Relaxed point defects in Bi2Se3O10 (C2/c)

Each is one defect in a periodic cell, named by the atoms that it adds and removes. Nearby atoms may have rearranged, and its site needn't be the most stable one. Unless it was free, the lattice is the bulk crystal's, which may come from another functional.

P in place of one Se atom (Bi12O60PSe17, charge +1), loosely relaxed in r2SCAN:
90
Lattice="-4.8414 3.7842 -7.4441 3.1556 -7.5684 -7.4482 -7.9969 -11.3526 0.0041" pbc="T T T"
O -4.502 -8.582 -13.135
O -8.413 -12.287 -12.961
Se -2.492 -4.594 -12.953
O -1.187 -3.657 -12.523
Bi -5.711 -10.254 -12.29
O -5.96 -13.311 -11.987
O -5.96 -5.864 -11.939
O -2.744 -5.481 -11.579
Se -9.221 -11.868 -11.511
O -6.539 -8.347 -11.361
O -8.218 -10.462 -11.221
O 0.014 -6.694 -11.059
Se -5.35 -14.5 -10.94
Se -5.408 -7.091 -10.916
O -3.791 -9.746 -10.717
O -3.898 -2.076 -10.593
O -8.619 -12.985 -10.383
Bi -9.008 -8.607 -10.22
Bi -0.921 -4.855 -9.941
O -5.375 -11.522 -9.656
O -5.473 -3.909 -9.622
O -6.164 -14.241 -9.464
O -6.136 -6.752 -9.359
Se -4.037 -10.605 -9.324
O -10.003 -10.314 -9.182
O -1.991 -6.617 -9.204
Se -4.147 -2.986 -9.236
O -2.739 -11.534 -8.879
O -10.706 -7.578 -8.82
O -2.827 -3.918 -8.849
Bi -7.329 -12.527 -8.532
O -7.395 -9.329 -8.537
Bi 0.754 -8.732 -8.465
Bi -7.235 -5.015 -8.454
O 0.486 -5.561 -8.28
O -7.495 -1.761 -8.288
O -4.25 -9.625 -8.001
O -4.362 -2.084 -7.866
Se -2.67 -14.701 -7.757
O -4.41 -17.334 -7.743
Se -10.651 -10.752 -7.665
Se -2.69 -7.029 -7.69
O -0.189 -3.114 -7.711
O -0.063 -10.628 -7.57
Se -6.65 -8.274 -7.496
O -9.597 -12.132 -7.361
O -9.608 -4.705 -7.386
O -1.574 -8.326 -7.315
O -7.84 -7.061 -7.268
Se -6.981 -15.677 -7.22
Se -6.945 -0.586 -7.177
O -5.288 -5.472 -6.944
O -5.353 2.063 -6.857
O -2.07 -13.523 -6.685
O -5.932 -12.937 -6.628
O -9.955 -9.639 -6.554
O -2.116 -5.819 -6.634
Bi -2.435 -10.227 -6.327
Bi -2.459 -2.63 -6.307
O -6.816 -10.819 -6.214
Bi -10.489 -6.493 -6.243
O -7 -3.781 -6.022
O 1.028 -7.482 -5.945
O -6.947 -9.428 -5.782
O 0.353 -4.715 -5.703
P -5.7 -11.897 -5.559
Se -5.622 -4.596 -5.573
O -4.322 -11.296 -5.456
O -3.569 -8.519 -5.49
O -3.529 -0.868 -5.459
O -4.376 -3.591 -5.145
Bi -0.862 -6.375 -4.826
Bi -9.004 -10.309 -4.599
O -1.137 -1.969 -4.556
O -6.119 -12.303 -4.151
O -5.85 -5.525 -4.225
O -9.545 -8.245 -4.092
Se -4.249 -8.123 -3.968
Se -4.25 -0.487 -3.956
O -1.677 -4.461 -3.913
O -3.153 -6.781 -3.641
Se -0.544 -3.172 -3.489
O -7.079 -9.467 -3.004
O -3.628 -9.309 -2.907
O -3.656 -1.647 -2.875
Bi -3.978 -4.959 -2.589
O -8.521 -11.463 -2.228
O -1.213 -2.817 -1.965
O -5.085 -6.715 -1.793
Se -7.248 -10.509 -1.737

As in place of one O atom (AsBi12O59Se18, charge -1), loosely relaxed in r2SCAN:
90
Lattice="-4.8414 3.7842 -7.4441 3.1556 -7.5684 -7.4482 -7.9969 -11.3526 0.0041" pbc="T T T"
O -4.308 -8.606 -13.197
Se -2.519 -4.595 -13.161
O -7.829 -11.824 -12.92
Bi -5.727 -10.131 -12.338
O -5.821 -13.511 -11.956
O -5.946 -5.709 -12.028
O -2.596 -5.691 -11.862
As -9.307 -14.167 -11.831
Se -8.975 -11.558 -11.64
O -6.47 -8.166 -11.521
O -7.953 -10.229 -11.069
Se -5.326 -6.933 -11.005
O -0.052 -7.008 -10.943
Se -5.365 -14.692 -10.824
O -3.963 -9.576 -10.564
O -8.475 -12.751 -10.459
O -3.972 -1.861 -10.486
Bi -1.034 -5.149 -10.047
Bi -8.838 -8.553 -9.903
O -5.371 -11.583 -9.651
O -5.312 -3.962 -9.746
O -6.031 -6.651 -9.478
O -6.211 -14.266 -9.396
Se -4.116 -10.572 -9.254
O -9.917 -10.355 -9.169
O -2.452 -6.696 -9.226
Se -4.116 -2.932 -9.242
O -2.723 -11.404 -8.935
O -2.708 -3.755 -8.913
O -10.825 -7.741 -8.764
Bi 0.693 -8.761 -8.54
Bi -7.21 -4.95 -8.547
Bi -7.23 -12.544 -8.44
O -7.457 -1.765 -8.379
O -7.464 -9.337 -8.28
O 0.426 -5.616 -8.231
O -4.314 -17.137 -7.913
Se -2.599 -14.516 -7.777
O -4.402 -9.774 -7.832
O -4.436 -2.2 -7.795
Se -2.699 0.516 -7.731
O -0.11 -10.682 -7.632
Se -2.89 -7.158 -7.649
O -7.995 -6.874 -7.633
O -9.455 -4.441 -7.471
O -0.102 -3.079 -7.527
O -1.717 -8.451 -7.446
O -1.632 -0.845 -7.402
Se -6.893 -0.576 -7.279
Se -6.97 -15.767 -7.205
Se -6.905 -8.169 -7.159
O -5.48 2.037 -7.116
O -5.33 -5.554 -6.956
O -1.981 -13.267 -6.752
O -5.397 -13.155 -6.811
O -10.15 -9.721 -6.556
O -2.154 -5.964 -6.649
Bi -2.396 -10.277 -6.308
Bi -2.433 -2.7 -6.33
Bi -10.385 -6.326 -6.216
O 0.743 -7.83 -6.071
O -6.962 -11.272 -6.024
O -6.995 -3.806 -6.016
O -7.666 -8.571 -5.687
O 0.399 -4.828 -5.673
Se -5.64 -4.654 -5.598
Se -5.654 -12.159 -5.503
O -3.575 -8.553 -5.464
O -3.585 -0.993 -5.514
O -4.355 -3.691 -5.183
O -4.336 -11.235 -5.144
Bi -0.865 -6.474 -4.873
Bi -8.833 -10.278 -4.774
O -1.103 -1.991 -4.611
O -5.852 -5.557 -4.232
O -5.955 -12.95 -4.087
Se -4.266 -8.105 -3.969
O -1.715 -4.474 -4.009
Se -4.323 -0.708 -3.995
O -9.606 -8.437 -3.793
O -3.155 -6.785 -3.632
Se -0.56 -3.223 -3.549
O -6.889 -9.712 -3.184
O -3.76 -1.933 -2.963
O -3.681 -9.285 -2.878
Bi -3.954 -4.858 -2.66
O -8.593 -11.379 -2.21
O -1.247 -2.846 -2.041
O -5.189 -6.524 -1.873
Se -7.229 -10.539 -1.786

As in place of one O atom (AsBi12O59Se18, charge +1), loosely relaxed in r2SCAN:
90
Lattice="-4.8414 3.7842 -7.4441 3.1556 -7.5684 -7.4482 -7.9969 -11.3526 0.0041" pbc="T T T"
Se -2.535 -4.373 -13.181
O -4.374 -8.643 -13.142
O -8.948 -12.495 -12.498
Bi -5.638 -10.26 -12.35
As -8.247 -14.112 -12.157
O -5.886 -5.893 -12.117
O -6.399 -13.481 -11.882
O -2.653 -5.327 -11.783
O -6.42 -8.326 -11.243
O -8.166 -10.471 -11.096
Se -5.167 -7.045 -11.1
O -0.086 -6.866 -11.063
Se -9.481 -11.613 -10.988
O -3.47 -2.235 -10.919
Se -5.564 -14.55 -10.756
O -3.854 -9.722 -10.65
Bi -8.547 -8.519 -10.068
Bi -0.96 -5.052 -10.023
O -8.836 -12.761 -9.923
O -5.36 -11.65 -9.756
O -5.298 -3.62 -9.768
O -5.527 -6.452 -9.547
Se -3.849 -2.869 -9.441
O -6.354 -14.208 -9.31
Se -4.07 -10.686 -9.323
O -10.881 -7.784 -9.16
O -2.15 -6.728 -9.221
O -2.728 -11.576 -8.957
O -9.877 -10.224 -9.047
O -2.743 -3.94 -8.833
Bi -6.873 -4.946 -8.696
Bi 0.639 -8.768 -8.502
Bi -7.245 -12.322 -8.325
O -7.304 -9.459 -8.338
O -7.457 -1.815 -8.264
O 0.336 -5.385 -8.16
O -4.019 -1.74 -8.248
O -4.359 -9.856 -7.917
O -7.633 -6.966 -7.91
Se -2.819 -7.176 -7.707
Se -2.758 -14.474 -7.58
O -0.14 -10.706 -7.585
Se -10.749 -10.608 -7.64
O -1.714 -8.514 -7.432
O -8.11 -14.177 -7.344
Se -6.788 -8.309 -7.177
Se -6.92 -0.58 -7.222
Se -7.055 -15.572 -7.087
Bi -10.098 -6.588 -7.095
O -9.587 -11.803 -7.004
O -5.214 -5.476 -7.043
O -5.535 2.12 -7.036
O -5.332 -12.969 -6.913
O -9.725 -4.366 -6.896
O -2.125 -13.223 -6.585
O -10.336 -9.337 -6.553
O -2.193 -6.022 -6.626
Bi -2.414 -10.356 -6.377
Bi -2.458 -2.486 -6.301
O 0.718 -7.634 -6.134
O -6.894 -11.15 -5.95
O -7.869 -8.449 -5.856
O -7.011 -3.977 -5.93
Se -5.559 -4.714 -5.602
O 0.218 -4.679 -5.611
Se -5.646 -12.162 -5.496
O -3.817 -0.943 -5.532
O -3.551 -8.641 -5.423
O -4.355 -3.673 -5.179
O -4.298 -11.324 -4.988
Bi -8.937 -10.199 -4.885
Bi -0.842 -6.492 -4.897
O -1.241 -2.037 -4.486
O -5.689 -5.762 -4.329
O -6.032 -13.114 -4.226
Se -4.41 -0.589 -3.96
Se -4.207 -8.31 -3.891
O -1.723 -4.59 -3.786
O -9.606 -8.424 -3.665
O -6.97 -9.626 -3.418
O -3.104 -7.018 -3.441
Se -0.634 -3.265 -3.446
O -3.799 -1.799 -2.951
O -3.561 -9.516 -2.835
Bi -3.931 -5.081 -2.6
O -8.717 -11.215 -2.286
Se -7.263 -10.493 -2.048
O -1.274 -2.84 -1.929
O -5.146 -6.733 -1.638
O -7.221 -9.535 -0.67

As in place of one O atom (AsBi12O59Se18, charge +3), loosely relaxed in r2SCAN:
90
Lattice="-4.8414 3.7842 -7.4441 3.1556 -7.5684 -7.4482 -7.9969 -11.3526 0.0041" pbc="T T T"
Se -2.294 -4.466 -13.276
O -4.256 -8.691 -13.167
O -9.17 -12.322 -12.488
Bi -5.533 -10.246 -12.372
O -5.823 -5.813 -12.141
O -6.811 -13.5 -11.883
O -2.455 -5.396 -11.863
As -8.738 -13.63 -11.462
O -6.358 -8.264 -11.458
O -6.644 -16.028 -11.179
O -8.329 -10.136 -11.125
Se -5.243 -6.935 -11.031
Se -5.774 -14.566 -10.877
Se -9.673 -11.08 -10.844
O -3.505 -2.236 -10.811
O -3.877 -9.751 -10.657
Bi -8.249 -8.006 -10.131
O -8.818 -12.514 -10.019
Bi -0.957 -5.222 -10.002
O -5.21 -3.928 -9.834
O -5.382 -11.656 -9.685
O -6.164 -6.631 -9.583
O -6.492 -14.222 -9.395
Se -3.891 -2.999 -9.39
Se -4.069 -10.703 -9.309
O -2.28 -6.78 -9.258
O -9.868 -10.258 -9.077
O -10.549 -7.42 -9.091
O -2.717 -11.588 -8.959
O -2.645 -3.931 -8.828
Bi -7.056 -4.695 -8.664
Bi 0.774 -8.843 -8.529
O -7.363 -9.194 -8.268
O -7.435 -1.854 -8.331
Bi -7.206 -12.366 -8.198
O 0.407 -5.482 -8.184
O -4.225 -1.98 -8.141
O -4.25 -17.28 -7.94
O -4.314 -9.834 -7.914
Se -2.67 -14.603 -7.741
Se -2.805 -7.206 -7.684
O -7.991 -6.736 -7.695
Se -2.764 0.504 -7.67
O -0.082 -10.754 -7.598
O -1.629 -8.501 -7.434
O -8.054 -14.261 -7.344
O -9.609 -4.61 -7.266
Se -6.856 -0.629 -7.27
O -9.556 -12.019 -7.158
O -5.28 -5.432 -7.175
Se -6.973 -15.662 -7.127
O -5.423 1.99 -7.119
Se -6.98 -8.099 -7.048
Bi -10.124 -6.695 -6.919
O -5.37 -12.957 -6.812
O -2.027 -13.437 -6.679
O -2.122 -6.028 -6.664
O -10.358 -9.602 -6.583
Bi -2.359 -10.333 -6.459
Bi -2.398 -2.679 -6.308
O 0.968 -7.659 -6.18
O -7.027 -3.969 -6.018
O -6.867 -11.027 -5.946
O -8.092 -8.378 -5.78
Se -5.571 -4.732 -5.691
O 0.342 -4.76 -5.634
O -3.521 -8.626 -5.491
O -3.616 -1.006 -5.516
Se -5.663 -12.068 -5.431
O -4.373 -3.697 -5.235
O -4.285 -11.264 -4.969
Bi -0.712 -6.582 -4.985
Bi -8.999 -10.283 -4.795
O -1.196 -2.132 -4.516
O -5.726 -5.791 -4.442
O -6.167 -12.942 -4.145
Se -4.225 -8.189 -4.013
Se -4.311 -0.744 -3.964
O -1.666 -4.683 -3.877
O -3.071 -6.952 -3.549
Se -0.591 -3.361 -3.485
O -3.142 0.529 -3.489
O -7.101 -9.465 -3.261
O -3.754 -1.975 -2.959
O -3.643 -9.363 -2.878
Bi -3.864 -5.005 -2.674
O -8.418 -11.519 -2.337
Se -7.21 -10.47 -1.959
O -1.28 -2.994 -1.972
O -5.073 -6.734 -1.775

As in place of one O atom (AsBi12O59Se18, atomic moments summing to 0.8 μB), loosely relaxed in r2SCAN:
90
Lattice="-4.8414 3.7842 -7.4441 3.1556 -7.5684 -7.4482 -7.9969 -11.3526 0.0041" pbc="T T T"
O -6.623 -11.626 -14.131
Se -2.476 -4.351 -13.272
O -4.327 -8.624 -13.105
O -8.909 -12.539 -12.518
As -8.143 -14.154 -12.27
Bi -5.692 -10.185 -12.331
O -5.88 -5.858 -12.085
O -2.559 -5.356 -11.901
O -6.378 -13.512 -11.829
O -6.433 -8.263 -11.167
O -8.192 -10.494 -11.091
Se -5.168 -7.033 -11.077
Se -9.456 -11.683 -11.015
O -0.107 -6.886 -11.031
O -3.497 -2.313 -10.97
Se -5.515 -14.597 -10.727
O -3.838 -9.699 -10.622
Bi -0.986 -5.066 -10.064
Bi -8.731 -8.589 -9.97
O -8.814 -12.816 -9.933
O -5.387 -3.588 -9.782
O -5.362 -11.63 -9.713
O -5.437 -6.394 -9.516
Se -3.905 -2.894 -9.48
O -6.256 -14.229 -9.265
Se -4.075 -10.662 -9.304
O -2.202 -6.719 -9.264
O -9.992 -10.27 -9.092
O -2.725 -11.537 -8.916
O -10.939 -7.638 -8.906
O -2.827 -3.991 -8.869
Bi -6.872 -5.014 -8.69
Bi 0.732 -8.734 -8.648
Bi -7.28 -12.36 -8.295
O -7.426 -9.608 -8.31
O -4.035 -1.74 -8.308
O 0.383 -5.469 -8.244
O -7.442 -1.785 -8.217
O -7.643 -7.128 -8.04
O -4.37 -9.825 -7.901
Se -2.848 -7.133 -7.731
O -0.127 -10.663 -7.551
Se -2.752 0.701 -7.601
Se -2.778 -14.236 -7.513
O -1.717 -8.42 -7.399
O -0.15 -2.934 -7.426
Se -6.799 -8.426 -7.217
Bi -10.022 -6.271 -7.207
Se -6.915 -0.527 -7.189
O -5.461 2.175 -7.156
Se -7.058 -15.647 -7.147
O -9.555 -11.913 -7.102
O -5.318 -5.572 -6.955
O -5.383 -13.075 -6.792
O -2.215 -5.947 -6.674
O -10.262 -9.413 -6.565
O -2.125 -12.968 -6.522
Bi -2.394 -10.303 -6.373
Bi -2.467 -2.53 -6.382
O 0.758 -7.666 -6.191
O -6.908 -11.201 -5.937
O -7.099 -4.024 -5.88
O -7.775 -8.499 -5.829
O 0.238 -4.776 -5.67
Se -5.627 -4.718 -5.557
O -3.742 -0.929 -5.552
Se -5.633 -12.158 -5.435
O -3.559 -8.578 -5.381
O -4.431 -3.627 -5.261
O -4.298 -11.272 -5.019
Bi -0.871 -6.576 -4.985
Bi -8.832 -10.274 -4.77
O -1.223 -2.153 -4.569
O -5.7 -5.697 -4.228
O -5.987 -13.014 -4.081
Se -4.406 -0.606 -4.002
Se -4.238 -8.276 -3.856
O -1.69 -4.694 -3.845
O -9.589 -8.457 -3.618
Se -0.647 -3.348 -3.488
O -7.065 -9.739 -3.366
O -3.137 -6.988 -3.397
O -3.806 -1.823 -2.997
O -3.584 -9.49 -2.813
O -0.655 -0.22 -2.554
Bi -3.887 -5.03 -2.55
O -1.411 -2.965 -2.006
Se -7.439 -10.426 -1.866
O -5.095 -6.625 -1.545
O -6.814 -9.037 -0.798

As in place of one O atom (AsBi12O59Se18, charge +2, atomic moments summing to 0.7 μB), loosely relaxed in r2SCAN:
90
Lattice="-4.8414 3.7842 -7.4441 3.1556 -7.5684 -7.4482 -7.9969 -11.3526 0.0041" pbc="T T T"
O -4.328 -8.656 -13.166
Se -2.398 -4.486 -13.247
O -9.007 -12.247 -12.536
Bi -5.569 -10.247 -12.352
O -5.868 -5.817 -12.128
O -6.501 -13.43 -11.85
As -8.396 -13.77 -11.833
O -2.59 -5.362 -11.8
O -6.4 -8.275 -11.424
O -6.567 -15.96 -11.169
O -8.202 -10.207 -11.147
Se -9.498 -11.293 -10.994
Se -5.256 -6.952 -11.038
O -0.022 -6.955 -10.97
Se -5.598 -14.569 -10.796
O -3.572 -2.185 -10.824
O -3.874 -9.705 -10.643
O -8.67 -12.622 -10.151
Bi -8.325 -8.191 -10.101
Bi -0.98 -5.129 -10.019
O -5.23 -3.898 -9.82
O -5.42 -11.579 -9.714
O -6.069 -6.624 -9.554
Se -3.917 -2.955 -9.401
O -6.335 -14.208 -9.333
Se -4.083 -10.673 -9.311
O -2.251 -6.726 -9.243
O -10.615 -7.526 -9.135
O -2.763 -11.604 -8.978
O -9.774 -10.209 -9.024
O -2.661 -3.879 -8.845
Bi -7.045 -4.784 -8.65
Bi 0.699 -8.833 -8.527
Bi -7.234 -12.346 -8.255
O -7.28 -9.22 -8.275
O -7.475 -1.857 -8.312
O 0.373 -5.447 -8.207
O -4.238 -1.94 -8.143
O -4.249 -17.358 -7.912
O -4.317 -9.822 -7.903
Se -2.697 -14.661 -7.713
Se -2.815 -7.175 -7.688
O -7.873 -6.76 -7.665
Se -2.707 0.615 -7.706
O -0.149 -10.754 -7.62
O -8.078 -14.24 -7.378
O -1.671 -8.496 -7.432
O -9.631 -4.652 -7.254
Se -6.91 -0.614 -7.268
Se -7.012 -15.637 -7.133
O -9.554 -11.952 -7.11
Se -6.887 -8.117 -7.052
O -5.245 -5.411 -7.145
O -5.557 1.931 -7.053
O -5.357 -12.932 -6.88
Bi -10.144 -6.778 -6.913
O -2.062 -13.476 -6.664
O -2.151 -6.014 -6.643
O -10.368 -9.515 -6.529
Bi -2.405 -10.323 -6.42
Bi -2.441 -2.6 -6.316
O 0.887 -7.631 -6.179
O -7.008 -3.941 -5.995
O -6.879 -11.065 -5.93
O -7.984 -8.413 -5.772
Se -5.564 -4.714 -5.667
O 0.294 -4.737 -5.644
Se -5.669 -12.118 -5.458
O -3.569 -8.633 -5.478
O -3.688 -0.969 -5.515
O -4.362 -3.691 -5.193
O -4.302 -11.311 -4.955
Bi -0.751 -6.557 -4.947
Bi -8.986 -10.248 -4.813
O -1.239 -2.113 -4.512
O -5.733 -5.789 -4.43
O -6.137 -13.069 -4.223
Se -4.243 -8.237 -3.967
Se -4.352 -0.661 -3.964
O -1.695 -4.672 -3.854
O -3.103 -6.977 -3.527
Se -0.631 -3.338 -3.478
O -7.114 -9.478 -3.224
O -3.626 -9.423 -2.874
O -3.803 -1.891 -2.949
Bi -3.906 -5.044 -2.648
O -8.48 -11.526 -2.331
Se -7.239 -10.52 -1.953
O -1.336 -2.969 -1.972
O -5.128 -6.76 -1.761

Ti in place of one Bi atom (Bi11O60Se18Ti, charge -1), loosely relaxed in r2SCAN:
90
Lattice="-4.8414 3.7842 -7.4441 3.1556 -7.5684 -7.4482 -7.9969 -11.3526 0.0041" pbc="T T T"
O -2.246 -5.154 -14.485
Se -2.389 -4.081 -13.163
O -4.502 -8.422 -13.106
O -8.514 -12.531 -13.007
Bi -5.671 -10.145 -12.354
O -6.003 -13.533 -12.118
O -6.223 -5.836 -11.898
O -2.293 -5.124 -11.818
Se -9.133 -12.052 -11.49
O -8.003 -10.74 -11.187
O -6.551 -8.369 -11.237
Se -5.614 -6.965 -10.79
O -3.829 -9.557 -10.678
O -3.906 -2.151 -10.577
O -8.515 -13.254 -10.442
Bi -8.885 -8.878 -10.149
Bi -0.768 -4.952 -10.124
O -5.473 -11.314 -9.707
O -5.378 -4.107 -9.653
O -5.975 -14.117 -9.467
O -9.759 -10.704 -9.266
Se -4.131 -10.433 -9.308
O -6.493 -6.675 -9.342
O -1.946 -6.626 -9.227
Se -4.1 -3.127 -9.244
O -10.925 -8.26 -9.146
O -2.821 -11.347 -8.856
O -2.727 -3.988 -8.917
Bi -7.322 -12.576 -8.596
Bi -7.444 -4.852 -8.475
Bi 0.77 -8.564 -8.366
O -7.55 -1.611 -8.253
O -7.724 -9.176 -8.23
O 0.516 -5.631 -8.181
O -4.393 -9.494 -7.961
O -4.386 -2.304 -7.839
Se -2.635 0.31 -7.806
Se -2.722 -6.903 -7.726
O -8.003 -14.482 -7.568
Se -2.706 -14.421 -7.592
O -0.12 -10.495 -7.538
O -1.678 -1.126 -7.528
O -8.439 -6.679 -7.404
O -1.722 -8.253 -7.255
Se -6.884 -15.772 -7.163
Se -6.981 -0.417 -7.162
O -5.343 -12.997 -7.097
Se -7.209 -7.992 -7.137
O -9.495 -4.209 -7.048
O -5.524 -5.571 -6.832
O -9.974 -10.018 -6.659
O -2.091 -5.744 -6.638
O -2.236 -13.142 -6.543
Bi -2.595 -10.123 -6.331
Ti -10.272 -6.184 -6.264
Bi -2.408 -2.794 -6.235
O -7.07 -11.396 -6.054
O -6.879 -3.528 -6.005
O 0.702 -7.743 -5.938
O -11.026 -7.621 -5.894
Se -5.673 -12.209 -5.679
O -7.744 -8.557 -5.631
O 0.478 -4.804 -5.62
Se -5.695 -4.58 -5.523
O -3.557 -1.044 -5.494
O -3.772 -8.455 -5.416
O -4.445 -11.202 -5.207
O -4.287 -3.802 -5.114
Bi -0.81 -6.451 -4.849
Bi -8.846 -10.322 -4.728
O -1.064 -1.971 -4.538
O -5.842 -13.247 -4.404
O -6.063 -5.357 -4.111
Se -4.261 -0.592 -3.989
Se -4.439 -7.979 -3.92
O -1.686 -4.417 -3.862
O -9.548 -8.468 -3.627
O -3.297 -6.686 -3.573
O -3.11 0.713 -3.605
Se -8.514 -7.078 -3.51
O -6.719 -9.941 -3.366
Se -0.547 -3.164 -3.409
O -3.739 -1.759 -2.899
O -3.897 -9.141 -2.79
Bi -4.021 -4.786 -2.576
O -8.592 -11.06 -2.014
Se -6.984 -10.676 -1.902
O -1.225 -2.7 -1.925
O -5.197 -6.473 -1.666
O -6.614 -9.647 -0.656

Ti in place of one Bi atom (Bi11O60Se18Ti, charge +1), loosely relaxed in r2SCAN:
90
Lattice="-4.8414 3.7842 -7.4441 3.1556 -7.5684 -7.4482 -7.9969 -11.3526 0.0041" pbc="T T T"
Ti -8.036 -13.347 -13.538
O -4.369 -8.57 -13.173
Se -2.319 -4.534 -13.178
O -8.9 -15.022 -12.914
O -9.13 -12.21 -12.745
O -6.699 -13.595 -12.253
Bi -5.647 -10.136 -12.32
O -5.812 -5.8 -12.084
O -2.496 -5.418 -11.795
O -6.404 -8.252 -11.315
Se -5.739 -14.519 -11.116
Se -9.486 -11.585 -11.052
O -8.205 -10.433 -11.077
Se -5.2 -6.99 -11.022
O 0.011 -6.94 -10.898
O -3.764 -9.79 -10.75
O -3.771 -1.984 -10.645
O -8.777 -12.834 -10.176
Bi -0.816 -5.011 -10.013
Bi -8.767 -8.514 -9.9
O -5.446 -11.501 -9.759
O -5.344 -3.814 -9.766
O -6.379 -14.138 -9.601
O -5.732 -6.534 -9.471
Se -4.04 -10.699 -9.387
Se -4.016 -2.928 -9.307
O -2.104 -6.618 -9.204
O -2.809 -11.758 -9.053
O -9.948 -10.318 -9.099
O -2.713 -3.867 -8.917
O -10.68 -7.617 -8.782
Bi 0.734 -8.71 -8.633
Bi -7.069 -5.02 -8.61
Bi -7.332 -12.429 -8.449
O -7.449 -9.443 -8.281
O -7.391 -1.695 -8.324
O 0.408 -5.545 -8.211
O -4.173 -9.776 -8.019
O -4.288 -2.066 -7.919
O -4.361 -17.257 -7.778
Se -2.751 -14.368 -7.784
O -7.91 -6.976 -7.837
Se -2.724 -7.06 -7.671
O -0.041 -10.588 -7.59
O -0.121 -3.017 -7.569
Se -2.71 0.521 -7.637
O -1.55 -8.331 -7.324
O -1.603 -0.816 -7.307
Se -6.987 -15.66 -7.188
Se -6.892 -8.238 -7.188
Se -6.867 -0.507 -7.236
O -5.319 2.098 -7.074
O -5.311 -5.489 -6.996
O -10.122 -4.489 -7.033
O -5.443 -13.134 -6.845
O -2.092 -13.259 -6.678
O -2.144 -5.861 -6.601
O -10.144 -9.72 -6.501
Bi -2.335 -10.239 -6.36
Bi -2.458 -2.684 -6.324
O -6.844 -11.132 -6.006
O 1.234 -7.333 -6.018
O -7.106 -3.964 -5.909
O -7.723 -8.502 -5.717
O 0.339 -4.677 -5.671
Se -5.653 -4.698 -5.573
Se -5.607 -12.143 -5.525
O -3.571 -8.592 -5.519
O -3.598 -0.973 -5.455
O -4.22 -11.317 -5.172
O -4.439 -3.651 -5.159
Bi -0.788 -6.425 -4.86
Bi -8.763 -10.242 -4.805
O -1.14 -2.041 -4.57
O -5.767 -5.715 -4.276
O -5.974 -12.903 -4.105
Se -4.182 -8.214 -3.974
O -1.663 -4.556 -3.899
Se -4.299 -0.616 -3.942
O -9.678 -8.479 -3.766
O -3.058 -6.892 -3.637
Se -0.54 -3.233 -3.511
O -6.904 -9.494 -3.032
O -3.515 -9.423 -2.96
O -3.758 -1.847 -2.885
Bi -3.888 -5.023 -2.669
O -8.464 -11.4 -2.224
O -1.22 -2.829 -2.003
Se -7.153 -10.508 -1.755
O -4.813 -6.813 -1.644

Ti in place of one Bi atom (Bi11O60Se18Ti, atomic moments summing to 0.9 μB), loosely relaxed in r2SCAN:
90
Lattice="-4.8414 3.7842 -7.4441 3.1556 -7.5684 -7.4482 -7.9969 -11.3526 0.0041" pbc="T T T"
Se -2.204 -4.253 -13.257
O -4.479 -8.419 -13.099
O -8.574 -12.506 -13.004
Bi -5.641 -10.126 -12.32
O -6.118 -13.59 -12.162
O -6.13 -5.828 -11.9
O -2.143 -5.166 -11.853
Se -9.172 -12.008 -11.464
O -8.023 -10.716 -11.19
O -6.533 -8.348 -11.229
Se -5.428 -14.675 -10.986
O 0.059 -6.897 -10.941
Se -5.587 -6.957 -10.757
O -3.802 -9.606 -10.684
O -3.927 -2.099 -10.53
O -8.55 -13.215 -10.437
Bi -8.884 -8.844 -10.152
Bi -0.723 -4.967 -10
O -5.475 -11.325 -9.698
O -5.426 -4.045 -9.632
O -6.05 -14.136 -9.508
O -9.767 -10.67 -9.256
Se -4.108 -10.476 -9.307
O -6.5 -6.658 -9.33
O -1.975 -6.62 -9.19
Se -4.127 -3.095 -9.214
O -10.929 -8.233 -9.149
O -2.821 -11.429 -8.867
O -2.763 -3.976 -8.905
Bi -7.336 -12.547 -8.588
Bi 0.756 -8.623 -8.483
Bi -7.466 -4.85 -8.479
O -7.742 -9.166 -8.224
O -7.535 -1.627 -8.247
O 0.527 -5.615 -8.148
O -4.32 -9.524 -7.963
O -4.39 -2.278 -7.797
Se -2.656 0.344 -7.806
Se -2.698 -6.939 -7.671
Se -2.713 -14.41 -7.601
O -0.026 -3.115 -7.589
O -0.087 -10.505 -7.542
O -1.681 -1.072 -7.487
O -8.517 -6.685 -7.408
O -1.627 -8.252 -7.223
Se -6.954 -0.439 -7.163
Se -6.888 -15.731 -7.14
O -5.359 -12.998 -7.106
Se -7.264 -7.972 -7.126
O -5.34 2.24 -7.094
O -9.584 -4.274 -7.011
O -5.545 -5.571 -6.834
O -2.195 -13.157 -6.558
O -10.041 -9.961 -6.643
O -2.082 -5.746 -6.611
Bi -2.523 -10.142 -6.323
Ti -10.362 -6.116 -6.282
Bi -2.444 -2.779 -6.253
O -7.058 -11.364 -6.075
O -11.299 -7.566 -5.956
O 0.969 -7.562 -5.96
O -6.908 -3.546 -5.996
Se -5.667 -12.192 -5.692
O -7.804 -8.554 -5.626
O 0.454 -4.739 -5.605
Se -5.711 -4.588 -5.518
O -3.703 -8.463 -5.449
O -3.553 -1.026 -5.439
O -4.422 -11.203 -5.23
O -4.305 -3.799 -5.116
Bi -8.852 -10.355 -4.765
Bi -0.8 -6.402 -4.816
O -1.068 -1.995 -4.552
O -5.854 -13.216 -4.407
O -6.068 -5.372 -4.107
Se -4.396 -7.985 -3.967
O -1.662 -4.463 -3.882
Se -4.265 -0.587 -3.944
O -9.607 -8.499 -3.664
O -3.259 -6.688 -3.614
O -6.746 -9.939 -3.397
Se -0.525 -3.186 -3.448
O -3.768 -1.784 -2.852
O -3.862 -9.147 -2.835
Bi -4.019 -4.817 -2.575
O -8.596 -11.047 -1.992
O -1.223 -2.737 -1.966
Se -6.99 -10.655 -1.923
O -5.104 -6.551 -1.652
O -6.614 -9.605 -0.693
